Relaxed crystal structures

Cr2Ga3Si (P4/mmm), relaxed in r2SCAN:
{"group": "P4/mmm", "cell": {"a": 2.784, "c": 12.15}, "sites": [["Cr", "2g", 0, 0, 0.1478], ["Ga", "1c", 0.5, 0.5, 0], ["Ga", "2h", 0.5, 0.5, 0.2969], ["Si", "1d", 0.5, 0.5, 0.5]]}

Cr2Ga3Si (C2), relaxed in r2SCAN:
{"group": "C2", "cell": {"a": 4.769, "b": 8.4, "c": 4.997, "beta": 119.04}, "sites": [["Cr", "2a", 0, 0, 0], ["Cr", "2b", 0, 0.7563, 0.5], ["Si", "2a", 0, 0.3379, 0], ["Ga", "2a", 0, 0.6645, 0], ["Ga", "2b", 0, 0.0882, 0.5], ["Ga", "2b", 0, 0.4147, 0.5]]}

Cr2Ga3Si (P4mm), relaxed in r2SCAN:
{"group": "P4mm", "cell": {"a": 3.947, "c": 5.892}, "sites": [["Cr", "2c", 0.5, 0, 0], ["Si", "1a", 0, 0, 0.2723], ["Ga", "1a", 0, 0, 0.6924], ["Ga", "1b", 0.5, 0.5, 0.2966], ["Ga", "1b", 0.5, 0.5, 0.7098]]}

Cr2Ga3Si (C2/m), relaxed in r2SCAN:
{"group": "C2/m", "cell": {"a": 8.374, "b": 8.371, "c": 21.145, "beta": 95.67}, "sites": [["Cr", "2a", 0, 0, 0], ["Cr", "2b", 0, 0.5, 0], ["Cr", "4e", 0.25, 0.25, 0], ["Ga", "4i", 0.2858, 0, 0.0805], ["Ga", "4i", 0.7545, 0, 0.0805], ["Ga", "8j", 0.0201, 0.2657, 0.0805], ["Cr", "4i", 0.0349, 0, 0.1395], ["Ga", "4i", 0.3005, 0, 0.2071], ["Ga", "4i", 0.8033, 0, 0.2072], ["Ga", "8j", 0.0519, 0.2487, 0.2071], ["Cr", "4i", 0.5686, 0, 0.2739], ["Ga", "4i", 0.322, 0, 0.3355], ["Ga", "4i", 0.8456, 0, 0.3357], ["Ga", "8j", 0.0841, 0.2381, 0.3356], ["Cr", "4i", 0.1029, 0, 0.4114], ["Cr", "4i", 0.6026, 0, 0.4109], ["Cr", "8j", 0.3533, 0.2498, 0.4123], ["Si", "4i", 0.3655, 0, 0.4669], ["Si", "4i", 0.8679, 0, 0.467], ["Si", "8j", 0.1167, 0.2488, 0.467]]}

Cr2Ga3Si (Cmmm), relaxed in r2SCAN:
{"group": "Cmmm", "cell": {"a": 8.452, "b": 8.78, "c": 5.231}, "sites": [["Cr", "8m", 0.25, 0.25, 0.2621], ["Ga", "4g", 0.217, 0, 0], ["Ga", "4h", 0.15, 0, 0.5], ["Ga", "4i", 0, 0.3357, 0], ["Si", "4j", 0, 0.3611, 0.5]]}

Cr2Ga3Si (Fmmm), relaxed in r2SCAN:
{"group": "Fmmm", "cell": {"a": 5.163, "b": 8.544, "c": 8.749}, "sites": [["Cr", "8e", 0.25, 0.25, 0], ["Ga", "4a", 0, 0, 0], ["Ga", "8c", 0, 0.25, 0.25], ["Si", "4b", 0, 0, 0.5]]}

CrGa2 (P4/mmm), relaxed in r2SCAN:
{"group": "P4/mmm", "cell": {"a": 2.818, "c": 6.067}, "sites": [["Cr", "1a", 0, 0, 0], ["Ga", "2h", 0.5, 0.5, 0.2956]]}

Cr2Ga3Si (P4mm), relaxed in r2SCAN:
{"group": "P4mm", "cell": {"a": 3.04, "c": 114.862}, "sites": [["Cr", "1a", 0, 0, 0], ["Si", "1b", 0.5, 0.5, 0.0099], ["Si", "1a", 0, 0, 0.0216], ["Cr", "1b", 0.5, 0.5, 0.0323], ["Si", "1a", 0, 0, 0.0428], ["Si", "1b", 0.5, 0.5, 0.0542], ["Cr", "1a", 0, 0, 0.0649], ["Si", "1b", 0.5, 0.5, 0.0754], ["Si", "1a", 0, 0, 0.0869], ["Cr", "1b", 0.5, 0.5, 0.0975], ["Si", "1a", 0, 0, 0.1081], ["Si", "1b", 0.5, 0.5, 0.1195], ["Cr", "1a", 0, 0, 0.13], ["Si", "1b", 0.5, 0.5, 0.1407], ["Si", "1a", 0, 0, 0.1521], ["Cr", "1b", 0.5, 0.5, 0.1626], ["Si", "1a", 0, 0, 0.1733], ["Si", "1b", 0.5, 0.5, 0.1851], ["Cr", "1a", 0, 0, 0.1951], ["Ga", "1b", 0.5, 0.5, 0.2081], ["Cr", "1a", 0, 0, 0.222], ["Ga", "1b", 0.5, 0.5, 0.2355], ["Cr", "1a", 0, 0, 0.2493], ["Ga", "1b", 0.5, 0.5, 0.2631], ["Cr", "1a", 0, 0, 0.2769], ["Ga", "1b", 0.5, 0.5, 0.2907], ["Cr", "1a", 0, 0, 0.3046], ["Ga", "1b", 0.5, 0.5, 0.3184], ["Cr", "1a", 0, 0, 0.3323], ["Ga", "1b", 0.5, 0.5, 0.3461], ["Cr", "1a", 0, 0, 0.3599], ["Ga", "1b", 0.5, 0.5, 0.3738], ["Cr", "1a", 0, 0, 0.3876], ["Ga", "1b", 0.5, 0.5, 0.4015], ["Cr", "1a", 0, 0, 0.4153], ["Ga", "1b", 0.5, 0.5, 0.4291], ["Cr", "1a", 0, 0, 0.443], ["Ga", "1b", 0.5, 0.5, 0.4568], ["Cr", "1a", 0, 0, 0.4707], ["Ga", "1b", 0.5, 0.5, 0.4845], ["Cr", "1a", 0, 0, 0.4984], ["Ga", "1b", 0.5, 0.5, 0.5122], ["Cr", "1a", 0, 0, 0.526], ["Ga", "1b", 0.5, 0.5, 0.5399], ["Cr", "1a", 0, 0, 0.5537], ["Ga", "1b", 0.5, 0.5, 0.5676], ["Cr", "1a", 0, 0, 0.5814], ["Ga", "1b", 0.5, 0.5, 0.5953], ["Cr", "1a", 0, 0, 0.6091], ["Ga", "1b", 0.5, 0.5, 0.6229], ["Cr", "1a", 0, 0, 0.6367], ["Ga", "1b", 0.5, 0.5, 0.6506], ["Cr", "1a", 0, 0, 0.6644], ["Ga", "1b", 0.5, 0.5, 0.6795], ["Ga", "1a", 0, 0, 0.6964], ["Ga", "1b", 0.5, 0.5, 0.7139], ["Ga", "1a", 0, 0, 0.731], ["Ga", "1b", 0.5, 0.5, 0.7478], ["Ga", "1a", 0, 0, 0.7649], ["Ga", "1b", 0.5, 0.5, 0.7819], ["Ga", "1a", 0, 0, 0.7988], ["Ga", "1b", 0.5, 0.5, 0.8159], ["Ga", "1a", 0, 0, 0.8328], ["Ga", "1b", 0.5, 0.5, 0.8498], ["Ga", "1a", 0, 0, 0.8668], ["Ga", "1b", 0.5, 0.5, 0.8837], ["Ga", "1a", 0, 0, 0.9008], ["Ga", "1b", 0.5, 0.5, 0.9179], ["Ga", "1a", 0, 0, 0.9348], ["Ga", "1b", 0.5, 0.5, 0.9523], ["Ga", "1a", 0, 0, 0.9697], ["Ga", "1b", 0.5, 0.5, 0.9866]]}

Cr2Ga3Si (P4mm), relaxed in r2SCAN:
{"group": "P4mm", "cell": {"a": 5.652, "c": 34.98}, "sites": [["Cr", "1a", 0, 0, 0], ["Cr", "1a", 0, 0, 0.0711], ["Cr", "1a", 0, 0, 0.1624], ["Cr", "1a", 0, 0, 0.3216], ["Cr", "1a", 0, 0, 0.481], ["Cr", "1a", 0, 0, 0.6401], ["Cr", "1a", 0, 0, 0.8074], ["Cr", "1a", 0, 0, 0.8971], ["Cr", "1b", 0.5, 0.5, 0.0776], ["Cr", "1b", 0.5, 0.5, 0.2421], ["Cr", "1b", 0.5, 0.5, 0.4013], ["Cr", "1b", 0.5, 0.5, 0.5606], ["Cr", "1b", 0.5, 0.5, 0.72], ["Cr", "1b", 0.5, 0.5, 0.8115], ["Cr", "1b", 0.5, 0.5, 0.8917], ["Cr", "1b", 0.5, 0.5, 0.9689], ["Cr", "2c", 0.5, 0, 0.0676], ["Cr", "2c", 0.5, 0, 0.8105], ["Cr", "2c", 0.5, 0, 0.9021], ["Cr", "2c", 0.5, 0, 0.9862], ["Ga", "4d", 0.2422, 0.2422, 0.7587], ["Ga", "4d", 0.248, 0.248, 0.68], ["Ga", "4d", 0.2498, 0.2498, 0.282], ["Ga", "4d", 0.2499, 0.2499, 0.3616], ["Ga", "4d", 0.2499, 0.2499, 0.441], ["Ga", "4d", 0.2503, 0.2503, 0.5205], ["Ga", "4d", 0.25, 0.25, 0.6], ["Ga", "4d", 0.2515, 0.2515, 0.202], ["Ga", "4d", 0.256, 0.256, 0.1236], ["Si", "4d", 0.2191, 0.2191, 0.9468], ["Si", "4d", 0.236, 0.236, 0.8542], ["Si", "4d", 0.2846, 0.2846, 0.024]]}

Cr2Ga3Si (P2), relaxed in r2SCAN:
{"group": "P2", "cell": {"a": 5.66, "b": 35.076, "c": 5.651, "beta": 90.69}, "sites": [["Si", "2e", 0.3271, 0.0073, 0.3493], ["Si", "2e", 0.3324, 0.0366, 0.8245], ["Si", "2e", 0.1645, 0.0719, 0.1634], ["Si", "2e", 0.8298, 0.1034, 0.3438], ["Si", "2e", 0.3313, 0.1402, 0.3044], ["Si", "2e", 0.3049, 0.1673, 0.8353], ["Cr", "1b", 0, 0.0427, 0.5], ["Cr", "1d", 0.5, 0.0717, 0.5], ["Cr", "1c", 0.5, 0.101, 0], ["Cr", "1a", 0, 0.1314, 0], ["Cr", "1b", 0, 0.1665, 0.5], ["Cr", "1d", 0.5, 0.1961, 0.5], ["Ga", "2e", 0.2334, 0.2333, 0.2456], ["Ga", "2e", 0.7472, 0.2394, 0.2593], ["Cr", "1a", 0, 0.2765, 0], ["Ga", "2e", 0.2521, 0.3154, 0.252], ["Ga", "2e", 0.7507, 0.317, 0.2472], ["Cr", "1d", 0.5, 0.3556, 0.5], ["Ga", "2e", 0.2495, 0.3952, 0.2495], ["Ga", "2e", 0.7495, 0.3957, 0.2506], ["Cr", "1a", 0, 0.4351, 0], ["Ga", "2e", 0.2503, 0.4746, 0.2503], ["Ga", "2e", 0.7501, 0.4748, 0.2499], ["Cr", "1d", 0.5, 0.5145, 0.5], ["Ga", "2e", 0.2499, 0.554, 0.2499], ["Ga", "2e", 0.7498, 0.5541, 0.2502], ["Cr", "1a", 0, 0.5936, 0], ["Ga", "2e", 0.2463, 0.634, 0.2466], ["Ga", "2e", 0.7539, 0.6341, 0.2462], ["Cr", "1d", 0.5, 0.6741, 0.5], ["Ga", "2e", 0.241, 0.7132, 0.2376], ["Ga", "2e", 0.7572, 0.7131, 0.2388], ["Cr", "1a", 0, 0.7653, 0], ["Cr", "1b", 0, 0.7646, 0.5], ["Cr", "1c", 0.5, 0.7668, 0], ["Cr", "1d", 0.5, 0.7627, 0.5], ["Ga", "2e", 0.254, 0.8152, 0.2607], ["Ga", "2e", 0.7465, 0.8152, 0.2605], ["Cr", "1a", 0, 0.8614, 0], ["Cr", "1b", 0, 0.8673, 0.5], ["Cr", "1c", 0.5, 0.8636, 0], ["Cr", "1d", 0.5, 0.8711, 0.5], ["Ga", "2e", 0.2331, 0.9162, 0.2228], ["Ga", "2e", 0.7677, 0.918, 0.2195], ["Cr", "1a", 0, 1.0037, 0], ["Cr", "1b", 0, 0.9652, 0.5], ["Cr", "1c", 0.5, 0.9736, 0], ["Cr", "1d", 0.5, 0.9499, 0.5]]}

Cr2Ga3Si (Cmce), relaxed in r2SCAN:
{"group": "Cmce", "cell": {"a": 4.33, "b": 113.928, "c": 4.365}, "sites": [["Ga", "8f", 0, 0.0105, 0.076], ["Ga", "8f", 0, 0.0237, 0.5761], ["Ga", "8f", 0, 0.0447, 0.4255], ["Ga", "8f", 0, 0.058, 0.925], ["Ga", "8f", 0, 0.0792, 0.0571], ["Cr", "8f", 0, 0.0934, 0.5477], ["Ga", "8f", 0, 0.1067, 0.0319], ["Cr", "8f", 0, 0.1203, 0.5324], ["Ga", "8f", 0, 0.1338, 0.0203], ["Cr", "8f", 0, 0.1474, 0.5175], ["Ga", "8f", 0, 0.161, 0.0105], ["Cr", "8f", 0, 0.1744, 0.5086], ["Ga", "8f", 0, 0.1882, 0.0035], ["Cr", "8f", 0, 0.2011, 0.5009], ["Si", "8f", 0, 0.2112, 0], ["Si", "8f", 0, 0.2229, 0.5], ["Cr", "8f", 0, 0.2337, 0.0001], ["Si", "8f", 0, 0.2443, 0.5]]}

Cr2Ga3Si (Aem2), relaxed in r2SCAN:
{"group": "Aem2", "cell": {"a": 4.37, "b": 4.321, "c": 114.797}, "sites": [["Si", "4c", 0.7514, 0.25, 0], ["Cr", "4c", 0.2501, 0.25, 0.0105], ["Si", "4c", 0.7499, 0.25, 0.0211], ["Si", "4c", 0.25, 0.25, 0.0323], ["Cr", "4c", 0.7501, 0.25, 0.0429], ["Si", "4c", 0.25, 0.25, 0.0535], ["Si", "4c", 0.7499, 0.25, 0.0648], ["Cr", "4c", 0.2502, 0.25, 0.0754], ["Si", "4c", 0.7515, 0.25, 0.0859], ["Ga", "4c", 0.2555, 0.25, 0.0987], ["Cr", "4c", 0.7587, 0.25, 0.1119], ["Ga", "4c", 0.2645, 0.25, 0.1253], ["Cr", "4c", 0.7776, 0.25, 0.1387], ["Ga", "4c", 0.2797, 0.25, 0.1523], ["Cr", "4c", 0.7954, 0.25, 0.1655], ["Ga", "4c", 0.3016, 0.25, 0.1798], ["Ga", "4c", 0.1963, 0.25, 0.2012], ["Cr", "4c", 0.7, 0.25, 0.2153], ["Ga", "4c", 0.2122, 0.25, 0.2285], ["Cr", "4c", 0.7053, 0.25, 0.242], ["Ga", "4c", 0.212, 0.25, 0.2554], ["Cr", "4c", 0.6986, 0.25, 0.2686], ["Ga", "4c", 0.1918, 0.25, 0.2827], ["Ga", "4c", 0.3237, 0.25, 0.3037], ["Ga", "4c", 0.8234, 0.25, 0.317], ["Ga", "4c", 0.6757, 0.25, 0.3379], ["Ga", "4c", 0.1756, 0.25, 0.3511], ["Ga", "4c", 0.3236, 0.25, 0.372], ["Ga", "4c", 0.824, 0.25, 0.3853], ["Ga", "4c", 0.693, 0.25, 0.4063], ["Cr", "4c", 0.2024, 0.25, 0.4204], ["Ga", "4c", 0.7189, 0.25, 0.4336], ["Cr", "4c", 0.2201, 0.25, 0.4472], ["Ga", "4c", 0.7347, 0.25, 0.4606], ["Cr", "4c", 0.2415, 0.25, 0.474], ["Ga", "4c", 0.7446, 0.25, 0.4871]]}

Cr2Ga3Si (P4/mmm), relaxed in r2SCAN:
{"group": "P4/mmm", "cell": {"a": 3.952, "c": 11.767}, "sites": [["Cr", "4i", 0, 0.5, 0.2435], ["Si", "2g", 0, 0, 0.1044], ["Ga", "2h", 0.5, 0.5, 0.1006], ["Ga", "2g", 0, 0, 0.3944], ["Ga", "2h", 0.5, 0.5, 0.3939]]}

Cr2Ga3Si (Cmcm), relaxed in r2SCAN:
{"group": "Cmcm", "cell": {"a": 11.809, "b": 5.952, "c": 5.33}, "sites": [["Cr", "8e", 0.1161, 0, 0], ["Ga", "4c", 0, 0.3123, 0.25], ["Ga", "8g", 0.2431, 0.2645, 0.25], ["Si", "4c", 0, 0.7256, 0.25]]}
